Relaxed structures from a DFT study of Ti(NEt2)4 adsorbed on hydroxylated α-Al2O3(0001), with 15.3 bridging OH per nm²

They can include metastable forms and reference structures, such as a clean host or a free molecule. Learned potentials proposed many of the starting structures, and made any amorphous part.

The free adsorbate (C16H40N4Ti), relaxed in r2SCAN+rVV10:
61
C16H40N4Ti
Ti -0.086 -0.059 -0.027
C 3.041 0.847 -2.375
C 1.71 1.464 -1.95
N 0.655 0.494 -1.715
C 0.248 -0.276 -2.881
C -0.361 0.561 -4.004
H 3.372 0.11 -1.639
H 3.81 1.618 -2.459
H 2.97 0.348 -3.343
H 1.4 2.202 -2.705
H 1.863 2.022 -1.024
H -0.483 -1.025 -2.552
H 1.09 -0.855 -3.291
H -1.182 1.175 -3.632
H 0.38 1.226 -4.451
H -0.742 -0.087 -4.797
C -0.1 2.921 2.57
C 0.546 2.32 1.325
N 0.785 0.884 1.388
C 1.618 0.422 2.48
C 3.042 0.971 2.445
H 0.561 2.856 3.435
H -1.031 2.407 2.813
H -0.323 3.977 2.405
H 1.479 2.864 1.11
H -0.108 2.512 0.461
H 1.161 0.669 3.45
H 1.647 -0.669 2.431
H 3.062 2.055 2.578
H 3.516 0.741 1.488
H 3.641 0.53 3.243
C 2.009 -3.126 -1.062
C 1.66 -2.304 0.177
N 0.258 -1.918 0.261
C -0.643 -2.981 0.668
C -0.7 -3.164 2.184
H 1.42 -4.042 -1.113
H 3.065 -3.408 -1.053
H 1.814 -2.546 -1.964
H 2.274 -1.395 0.178
H 1.954 -2.859 1.081
H -0.353 -3.931 0.199
H -1.643 -2.746 0.294
H 0.284 -3.4 2.592
H -1.379 -3.975 2.456
H -1.05 -2.245 2.661
C -3.719 -0.688 1.598
C -2.65 0.365 1.314
N -1.989 0.212 0.023
C -2.821 0.552 -1.121
C -2.927 2.056 -1.368
H -4.532 -0.65 0.872
H -4.153 -0.528 2.587
H -3.288 -1.69 1.571
H -3.1 1.367 1.408
H -1.884 0.303 2.093
H -2.404 0.076 -2.013
H -3.827 0.129 -1.001
H -3.572 2.267 -2.224
H -3.343 2.574 -0.502
H -1.937 2.47 -1.571

A slab (Al49C16H61N4O84Ti), relaxed in r2SCAN+rVV10 with the first 35 atoms held:
215
Lattice="12.5758 0 0 -6.2879 10.891 0 0 0 31" pbc="T T F"
Al 0.001 0 5
Al 8.085 1.556 5
Al 3.594 3.112 5
Al -0.897 4.668 5
Al 7.187 6.224 5
Al 2.696 7.78 5
Al -1.796 9.335 5
O 11.002 0.59 5.137
O 1.299 1.069 5.137
O 3.871 1.453 5.137
O 6.511 2.146 5.137
O 9.383 2.625 5.137
O -0.621 3.009 5.137
O 2.019 3.702 5.137
O 4.892 4.181 5.137
O 7.464 4.565 5.137
O -2.472 5.258 5.137
O 0.401 5.737 5.137
O 2.972 6.121 5.137
O 5.612 6.814 5.137
O -4.091 7.293 5.137
O -1.519 7.677 5.137
O 1.121 8.369 5.137
O 3.994 8.848 5.137
O 6.565 9.233 5.137
O -3.37 9.925 5.137
O -0.498 10.404 5.137
O 2.074 10.789 5.137
Al 5.391 1.038 6.002
Al 0.899 2.594 6.002
Al 8.984 4.149 6.002
Al 4.492 5.705 6.002
Al 0.001 7.261 6.002
Al -4.49 8.817 6.002
Al 3.594 10.373 6.002
Al 2.696 0.519 6.281
Al 10.78 2.075 6.281
Al 6.289 3.631 6.281
Al 1.798 5.187 6.281
Al -2.694 6.743 6.281
Al 5.391 8.299 6.282
Al 0.899 9.854 6.281
O 4.275 0.065 7.281
O 6.789 0.559 7.278
O 9.598 0.933 7.279
O -0.216 1.621 7.281
O 2.297 2.115 7.278
O 5.106 2.489 7.279
O 7.869 3.177 7.28
O 10.383 3.671 7.279
O 0.615 4.045 7.28
O 3.377 4.734 7.281
O 5.891 5.227 7.279
O 8.7 5.601 7.279
O -1.113 6.289 7.281
O 1.4 6.782 7.279
O 4.208 7.156 7.28
O 6.97 7.844 7.28
O -3.092 8.338 7.278
O -0.283 8.712 7.279
O 2.479 9.401 7.281
O 4.992 9.895 7.278
O -4.774 10.268 7.279
Al 8.086 1.554 8.149
Al 3.594 3.111 8.152
Al -0.896 4.666 8.152
Al 7.188 6.223 8.15
Al 2.697 7.779 8.152
Al -1.796 9.333 8.151
Al -6.286 10.889 8.152
Al 5.385 1.039 8.611
Al 0.897 2.594 8.613
Al 8.982 4.151 8.61
Al 4.49 5.707 8.613
Al -0.001 7.26 8.611
Al -4.495 8.818 8.613
Al 3.592 10.372 8.611
O 8.36 0.123 9.462
O 11.184 0.478 9.469
O 1.111 0.963 9.465
O 3.868 1.675 9.466
O 6.694 2.034 9.467
O 9.197 2.522 9.466
O -0.621 3.232 9.467
O 2.203 3.591 9.469
O 4.704 4.074 9.463
O 7.462 4.789 9.46
O -2.286 5.145 9.468
O 0.215 5.632 9.469
O 2.974 6.344 9.47
O 5.794 6.703 9.473
O 8.299 7.188 9.465
O -1.518 7.9 9.463
O 1.304 8.255 9.468
O 3.808 8.742 9.466
O 6.561 9.453 9.463
O -3.185 9.813 9.469
O -0.685 10.301 9.467
Al 2.694 0.516 10.392
Al 10.781 2.073 10.386
Al 6.287 3.63 10.381
Al 1.799 5.185 10.392
Al -2.692 6.742 10.384
Al 5.39 8.295 10.4
Al 0.898 9.853 10.382
Al 12.555 0.015 10.721
Al 8.061 1.577 10.719
Al 3.571 3.131 10.723
Al -0.918 4.688 10.725
Al 7.167 6.244 10.72
Al 2.676 7.796 10.721
Al -1.818 9.356 10.723
O 6.939 0.446 11.613
O 9.602 1.104 11.57
O -0.421 1.539 11.632
O 2.438 2.003 11.601
H 0.333 2.153 11.646
O 5.114 2.654 11.568
O 7.664 3.101 11.624
O -2.043 3.554 11.615
H 8.419 3.715 11.629
O 0.622 4.213 11.574
O 3.174 4.652 11.631
O 6.031 5.11 11.592
O 8.71 5.765 11.56
O -1.32 6.209 11.632
O 1.552 6.669 11.617
O 4.209 7.342 11.598
O 6.767 7.758 11.636
O -2.939 8.219 11.606
O -0.276 8.882 11.573
O 2.276 9.332 11.608
O 5.146 9.777 11.607
H 3.032 9.945 11.601
O -4.768 10.431 11.56
O -2.221 10.874 11.636
H 4.817 0.602 11.659
H 3.927 5.267 11.655
H -0.566 6.822 11.657
H 7.513 8.382 11.662
H 7.344 0.162 12.436
H -1.64 3.269 12.438
H 6.394 4.824 12.432
H 1.958 6.382 12.44
H -2.544 7.927 12.431
H 9.761 1.383 12.472
H 2.791 1.731 12.451
H 5.281 2.905 12.476
H 0.79 4.481 12.477
H 8.886 6.005 12.469
H 4.348 7.671 12.492
H -0.125 9.165 12.475
H 5.498 9.508 12.461
H -4.632 10.68 12.474
H 3.501 10.293 13.603
H 7.898 4.527 13.781
H 2.374 8.387 13.843
H -3.713 9.431 13.921
H 0.759 0.926 13.96
H 6.351 6.49 13.957
H 3.565 6.186 14.09
H -4.46 7.878 14.13
H 2.486 0.638 14.296
H 5.001 10.624 14.438
H 5.603 5.04 14.591
C 3.996 10.212 14.577
C 1.515 0.866 14.748
C 7.754 5.04 14.736
C -4.141 8.767 14.684
C 6.41 5.768 14.786
H 1.949 6.142 14.818
C 2.833 8.105 14.803
H 8.584 5.735 14.89
C 2.942 6.594 14.891
N 4.112 8.792 14.931
H 9.482 1.218 15.237
H 1.599 1.854 15.206
H -2.202 7.916 15.166
N -5.323 9.361 15.29
H 7.816 4.275 15.512
C 9.537 0.185 15.595
H 2.132 8.447 15.583
C -3.047 8.386 15.679
H 3.384 6.281 15.839
C -5.141 10.714 15.802
H 2.226 10.729 15.753
Ti 5.729 8.336 15.904
N 6.164 6.475 16.035
H -2.662 9.26 16.209
H 0.211 0.128 16.282
H -3.434 7.679 16.418
H 5.564 3.747 16.488
H 10.049 0.187 16.559
H -4.377 10.736 16.597
H 4.319 4.762 17.222
C 6.295 5.665 17.237
C 5.365 4.456 17.294
H 7.332 5.316 17.353
H 3.268 8.785 17.517
N 5.322 8.82 17.709
H 7.368 8.915 18.034
H 6.093 6.311 18.092
H 5.5 3.925 18.239
C 4.005 8.886 18.317
C 6.445 8.996 18.621
H 0.087 0.274 18.68
H 3.832 9.876 18.767
H 3.876 6.814 18.942
C 3.746 7.81 19.37
H 6.488 8.176 19.354
C 6.447 10.325 19.373
H 2.724 7.89 19.745
H -5.205 10.43 19.946
H 5.615 10.392 20.076
H 4.419 7.902 20.224

A slab (Al49C16H61N4O84Ti), relaxed in r2SCAN+rVV10 with the first 35 atoms held:
215
Lattice="12.5758 0 0 -6.2879 10.891 0 0 0 31" pbc="T T F"
Al 0.001 0 5
Al 8.085 1.556 5
Al 3.594 3.112 5
Al -0.897 4.668 5
Al 7.187 6.224 5
Al 2.696 7.78 5
Al -1.796 9.335 5
O 11.002 0.59 5.137
O 1.299 1.069 5.137
O 3.871 1.453 5.137
O 6.511 2.146 5.137
O 9.383 2.625 5.137
O -0.621 3.009 5.137
O 2.019 3.702 5.137
O 4.892 4.181 5.137
O 7.464 4.565 5.137
O -2.472 5.258 5.137
O 0.401 5.737 5.137
O 2.972 6.121 5.137
O 5.612 6.814 5.137
O -4.091 7.293 5.137
O -1.519 7.677 5.137
O 1.121 8.369 5.137
O 3.994 8.848 5.137
O 6.565 9.233 5.137
O -3.37 9.925 5.137
O -0.498 10.404 5.137
O 2.074 10.789 5.137
Al 5.391 1.038 6.002
Al 0.899 2.594 6.002
Al 8.984 4.149 6.002
Al 4.492 5.705 6.002
Al 0.001 7.261 6.002
Al -4.49 8.817 6.002
Al 3.594 10.373 6.002
Al 2.696 0.519 6.281
Al 10.78 2.075 6.281
Al 6.289 3.631 6.281
Al 1.797 5.187 6.281
Al -2.694 6.742 6.281
Al 5.39 8.298 6.281
Al 0.899 9.854 6.281
O 4.276 0.065 7.281
O 6.789 0.559 7.278
O 9.598 0.932 7.278
O -0.216 1.621 7.279
O 2.298 2.115 7.278
O 5.107 2.489 7.278
O 7.868 3.177 7.28
O 10.382 3.671 7.278
O 0.615 4.044 7.279
O 3.377 4.732 7.281
O 5.89 5.226 7.279
O 8.699 5.6 7.279
O -1.115 6.288 7.281
O 1.399 6.782 7.279
O 4.208 7.156 7.28
O 6.97 7.844 7.281
O -3.092 8.338 7.279
O -0.283 8.711 7.279
O 2.479 9.4 7.28
O 4.992 9.894 7.278
O -4.774 10.267 7.279
Al 8.087 1.554 8.15
Al -6.286 10.89 8.149
Al 3.595 3.11 8.15
Al -0.896 4.666 8.15
Al 7.187 6.221 8.151
Al 2.695 7.778 8.152
Al -1.794 9.333 8.152
Al 5.389 1.037 8.611
Al 0.896 2.594 8.612
Al 8.981 4.149 8.611
Al 4.487 5.706 8.613
Al -0.002 7.26 8.613
Al -4.493 8.816 8.611
Al 3.592 10.372 8.612
O 8.361 0.119 9.463
O 11.187 0.478 9.466
O 1.113 0.963 9.463
O 3.872 1.676 9.461
O 6.694 2.033 9.468
O 9.196 2.518 9.464
O -0.623 3.229 9.461
O 2.203 3.589 9.47
O 4.705 4.077 9.468
O 7.462 4.788 9.464
O -2.29 5.145 9.469
O 0.212 5.63 9.465
O 2.969 6.342 9.467
O 5.796 6.7 9.469
O 8.299 7.188 9.468
O -1.52 7.898 9.467
O 1.305 8.258 9.467
O 3.806 8.741 9.464
O 6.564 9.455 9.462
O -3.185 9.811 9.468
O -0.684 10.298 9.467
Al 2.699 0.516 10.38
Al 10.78 2.07 10.389
Al 6.289 3.629 10.386
Al 1.795 5.184 10.394
Al -2.693 6.739 10.388
Al 5.39 8.297 10.386
Al 0.9 9.851 10.389
Al 12.558 0.019 10.719
Al 8.065 1.572 10.718
Al 3.573 3.132 10.72
Al -0.922 4.681 10.72
Al 7.164 6.244 10.722
Al 2.673 7.799 10.723
Al -1.818 9.353 10.725
O 6.938 0.443 11.607
O 9.604 1.103 11.572
O -0.419 1.537 11.632
O 2.453 1.991 11.599
O 5.113 2.657 11.573
O 7.668 3.101 11.621
O -2.045 3.547 11.601
H 8.424 3.714 11.623
O 0.616 4.21 11.568
O 3.167 4.648 11.637
O 6.042 5.111 11.614
O 8.705 5.766 11.57
O -1.321 6.203 11.635
O 1.537 6.671 11.597
H -0.566 6.817 11.648
O 4.214 7.321 11.57
O 6.763 7.767 11.628
O -2.942 8.22 11.614
H 7.517 8.382 11.64
O -0.278 8.879 11.573
O 2.272 9.319 11.631
O 5.13 9.782 11.591
O -4.764 10.432 11.562
O -2.218 10.875 11.631
H 4.826 0.596 11.652
H 0.328 2.16 11.655
H 3.916 5.269 11.66
H 3.024 9.937 11.652
H 7.327 0.168 12.441
H 2.854 1.692 12.418
H -1.678 3.266 12.444
H 6.446 4.827 12.438
H -2.542 7.935 12.44
H 5.479 9.513 12.443
H 9.752 1.37 12.48
H 5.264 2.935 12.477
H 0.741 4.483 12.477
H 8.87 6.031 12.475
H 1.88 6.41 12.454
H 4.382 7.574 12.478
H -0.11 9.146 12.476
H -4.587 10.671 12.471
H 7.828 1.978 13.777
H 1.796 3.2 13.766
H 8.849 4.021 13.843
H 6.846 9.286 13.823
H 11.825 0.543 14.041
H 1.017 1.684 14.092
H -2.073 4.514 14.143
H 0.169 5.666 14.126
H 1.91 5.281 14.178
H 8.779 0.604 14.393
H 4.577 10.062 14.528
C 1.463 2.552 14.586
C 9.578 4.21 14.643
C 8.058 1.382 14.664
H 3.4 1.581 14.748
C 1.04 5.561 14.78
C 6.703 9.775 14.79
C 5.455 10.662 14.819
H 8.915 6.264 14.904
H 7.136 0.891 14.991
H -4.979 10.363 15.017
H 1.248 6.539 15.221
C 2.685 2.108 15.39
N 9.833 2.987 15.39
N 0.429 3.202 15.377
C 9.098 5.372 15.513
H 6.635 8.979 15.534
C 8.631 2.255 15.777
H 3.209 2.958 15.832
C 0.783 4.526 15.875
H 8.167 5.137 16.033
N 11.528 0.413 16.107
H 7.858 2.956 16.124
H 2.391 1.43 16.195
Ti -1.11 2.337 16.156
H 3.957 8.754 16.207
H -2.726 5.624 16.265
H 1.669 4.479 16.529
H -0.039 4.879 16.507
H 8.867 1.624 16.642
H 2.898 10.049 16.774
C 3.794 9.471 17.015
C 4.996 10.393 17.214
H 5.884 9.776 17.42
H 3.602 8.9 17.926
N -1.277 2.809 17.999
H 9.421 3.653 18.03
H 11.121 0.108 18.107
H 0.654 2.056 18.076
C 10.204 3.396 18.745
C -0.091 2.465 18.773
H 0.739 4.468 18.87
H -2.063 4.344 19.212
H 9.292 1.535 19.379
H -0.306 1.648 19.48
C 0.536 3.629 19.537
C 9.625 2.478 19.82
H 1.476 3.316 19.995
H 8.768 2.952 20.303
H -0.119 3.981 20.336
H 10.356 2.249 20.597

A slab (Al49C16H61N4O84Ti), relaxed in r2SCAN+rVV10 with the first 35 atoms held:
215
Lattice="12.5758 0 0 -6.2879 10.891 0 0 0 31" pbc="T T F"
Al 0.001 0 5
Al 8.085 1.556 5
Al 3.594 3.112 5
Al -0.897 4.668 5
Al 7.187 6.224 5
Al 2.696 7.78 5
Al -1.796 9.335 5
O 11.002 0.59 5.137
O 1.299 1.069 5.137
O 3.871 1.453 5.137
O 6.511 2.146 5.137
O 9.383 2.625 5.137
O -0.621 3.009 5.137
O 2.019 3.702 5.137
O 4.892 4.181 5.137
O 7.464 4.565 5.137
O -2.472 5.258 5.137
O 0.401 5.737 5.137
O 2.972 6.121 5.137
O 5.612 6.814 5.137
O -4.091 7.293 5.137
O -1.519 7.677 5.137
O 1.121 8.369 5.137
O 3.994 8.848 5.137
O 6.565 9.233 5.137
O -3.37 9.925 5.137
O -0.498 10.404 5.137
O 2.074 10.789 5.137
Al 5.391 1.038 6.002
Al 0.899 2.594 6.002
Al 8.984 4.149 6.002
Al 4.492 5.705 6.002
Al 0.001 7.261 6.002
Al -4.49 8.817 6.002
Al 3.594 10.373 6.002
Al 2.695 0.52 6.281
Al 10.78 2.075 6.281
Al 6.289 3.631 6.282
Al 1.798 5.187 6.282
Al -2.694 6.742 6.281
Al 5.39 8.299 6.282
Al 0.899 9.854 6.281
O 4.274 0.066 7.282
O 6.788 0.559 7.278
O 9.597 0.933 7.279
O -0.216 1.622 7.279
O 2.297 2.116 7.278
O 5.106 2.489 7.281
O 7.867 3.177 7.281
O 10.381 3.671 7.277
O 0.615 4.045 7.278
O 3.377 4.733 7.282
O 5.891 5.227 7.28
O 8.699 5.601 7.279
O -1.114 6.289 7.279
O 1.4 6.783 7.279
O 4.209 7.157 7.28
O 6.97 7.845 7.281
O -3.092 8.338 7.278
O -0.283 8.712 7.279
O 2.478 9.4 7.282
O 4.992 9.894 7.278
O -4.775 10.268 7.278
Al 0.001 0 8.15
Al -0.897 4.667 8.148
Al -1.796 9.334 8.149
Al 8.085 1.555 8.152
Al 3.594 3.111 8.155
Al 7.187 6.223 8.153
Al 2.698 7.778 8.153
Al 5.385 1.039 8.613
Al 0.897 2.594 8.61
Al 8.979 4.15 8.611
Al 4.491 5.706 8.614
Al 0 7.263 8.61
Al -4.496 8.818 8.612
Al 3.59 10.373 8.612
O 8.36 0.12 9.465
O 11.184 0.48 9.464
O 1.111 0.964 9.463
O 3.865 1.677 9.466
O 6.692 2.033 9.471
O 9.194 2.52 9.463
O -0.624 3.234 9.458
O 2.204 3.59 9.467
O 4.705 4.077 9.471
O 7.462 4.788 9.467
O -2.289 5.147 9.466
O 0.214 5.633 9.463
O 2.971 6.344 9.465
O 5.797 6.702 9.47
O 8.299 7.188 9.466
O -1.52 7.899 9.462
O 1.306 8.257 9.472
O 3.806 8.744 9.468
O 6.563 9.456 9.465
O -3.191 9.81 9.471
O -0.682 10.297 9.463
Al 2.69 0.516 10.394
Al 10.778 2.075 10.381
Al 6.287 3.631 10.393
Al 1.799 5.185 10.383
Al -2.694 6.74 10.383
Al 5.391 8.299 10.393
Al 0.901 9.853 10.388
Al 12.552 0.021 10.719
Al 8.061 1.577 10.723
Al 3.569 3.127 10.73
Al -0.918 4.686 10.715
Al 7.165 6.245 10.725
Al 2.676 7.798 10.727
Al -1.815 9.353 10.714
O 6.94 0.443 11.616
H 4.824 0.612 11.62
O 9.603 1.104 11.566
O -0.42 1.55 11.62
O 2.435 2.001 11.608
H 0.336 2.163 11.618
O 5.112 2.654 11.572
O 7.662 3.098 11.633
O -2.051 3.556 11.596
O 0.624 4.211 11.555
O 3.167 4.65 11.635
O 6.04 5.114 11.615
O 8.707 5.77 11.572
O -1.317 6.207 11.629
O 1.549 6.665 11.613
H -0.561 6.818 11.649
O 4.218 7.322 11.569
O 6.768 7.769 11.629
O -2.933 8.219 11.612
O -0.276 8.879 11.57
O 2.275 9.322 11.634
O 5.134 9.786 11.602
H 3.031 9.934 11.645
O -4.778 10.45 11.585
O -2.211 10.88 11.605
H 8.415 3.712 11.653
H 3.922 5.263 11.66
H 7.514 8.392 11.659
H 7.343 0.155 12.438
H -1.677 3.276 12.434
H 6.433 4.824 12.442
H 1.947 6.375 12.438
H -2.52 7.916 12.424
H 9.769 1.363 12.472
H 2.744 1.717 12.473
H 5.265 2.904 12.483
H 0.817 4.456 12.459
H 8.867 6.042 12.475
H 4.398 7.569 12.477
H -0.113 9.143 12.475
H 5.504 9.536 12.453
H -4.675 10.765 12.486
H -3.056 9.832 13.563
H -0.998 4.786 13.748
H 4.441 0.808 13.869
H 0.479 2.764 13.934
H 5.99 8.297 14.026
H 4.185 10.754 13.957
H 3.322 3.049 14.134
H 11.245 1.408 14.154
H 4.268 8.667 14.301
H -4.542 9.514 14.438
H 1.274 4.196 14.555
C -3.525 9.905 14.551
C 10.911 0.528 14.714
C -0.877 4.264 14.701
C 3.976 1.087 14.827
C 0.444 3.495 14.756
H -1.729 3.596 14.849
C 5.213 8.41 14.789
N 2.678 0.432 14.927
C 3.908 2.6 14.942
H 4.917 3.022 14.906
H 8.992 1.413 15.208
H -2.762 7.983 15.182
H 5.077 7.438 15.268
N 5.802 10.805 15.308
H -0.918 5.026 15.481
C -2.767 9.018 15.539
H 4.658 0.713 15.609
C 9.835 0.936 15.718
H -1.727 9.33 15.654
C 5.596 9.46 15.831
Ti 1.067 0.914 15.896
H 3.451 2.903 15.886
N 0.673 2.787 16.008
H 9.442 0.074 16.262
H 6.526 9.144 16.317
H 10.241 1.645 16.443
H 1.319 5.508 16.445
H -3.237 9.034 16.525
H 4.831 9.459 16.624
C 0.557 3.607 17.205
H 2.547 4.48 17.186
H -0.474 3.972 17.321
C 1.506 4.801 17.256
H 3.526 0.409 17.497
N 1.472 0.434 17.701
H 12.003 0.382 18.042
H 0.75 2.962 18.063
H 1.379 5.339 18.198
C 2.791 0.342 18.302
C 0.353 0.286 18.622
H 6.673 9.008 18.693
H -3.348 10.246 18.766
H 2.979 2.419 18.891
C 3.085 1.427 19.335
H 0.332 1.111 19.351
C 6.618 9.852 19.382
H 4.107 1.326 19.707
H 5.695 9.767 19.958
H -5.124 9.774 20.081
H 2.415 1.366 20.195

The free adsorbate (C16H40N4Ti), relaxed in r2SCAN+rVV10:
61
C16H40N4Ti
Ti -0.068 0.012 -0.211
C -0.153 -3.886 0.896
C 0.816 -2.716 0.739
N 0.507 -1.817 -0.359
C 0.529 -2.425 -1.682
C 1.854 -3.089 -2.051
H -1.173 -3.524 1.036
H 0.12 -4.488 1.765
H -0.143 -4.542 0.024
H 1.838 -3.112 0.636
H 0.812 -2.134 1.664
H 0.302 -1.641 -2.414
H -0.277 -3.169 -1.79
H 2.689 -2.399 -1.917
H 2.046 -3.97 -1.438
H 1.835 -3.411 -3.094
C 0.754 1.638 3.367
C 0.529 0.372 2.542
N -0.568 0.446 1.586
C -1.856 0.827 2.133
C -2.373 -0.114 3.219
H -0.085 1.834 4.036
H 0.887 2.508 2.724
H 1.649 1.527 3.983
H 0.394 -0.477 3.231
H 1.448 0.152 1.98
H -1.821 1.85 2.535
H -2.57 0.856 1.306
H -1.739 -0.094 4.107
H -2.405 -1.144 2.855
H -3.38 0.175 3.525
C -2.866 -1.526 -0.534
C -2.853 -0.233 -1.33
N -1.556 0.423 -1.371
C -1.559 1.571 -2.271
C -2.188 2.824 -1.663
H -2.209 -2.271 -0.983
H -3.878 -1.934 -0.501
H -2.536 -1.369 0.495
H -3.613 0.446 -0.911
H -3.182 -0.447 -2.36
H -2.097 1.307 -3.195
H -0.529 1.79 -2.556
H -3.228 2.656 -1.38
H -2.166 3.654 -2.372
H -1.64 3.123 -0.766
C 1.59 3.589 -1.256
C 1.552 2.476 -0.209
N 1.393 1.136 -0.757
C 2.553 0.637 -1.48
C 3.655 0.105 -0.567
H 2.434 3.479 -1.939
H 1.689 4.56 -0.767
H 0.674 3.595 -1.847
H 2.461 2.541 0.412
H 0.711 2.663 0.464
H 2.229 -0.164 -2.15
H 2.962 1.422 -2.131
H 4.514 -0.241 -1.148
H 4.009 0.876 0.121
H 3.275 -0.733 0.021
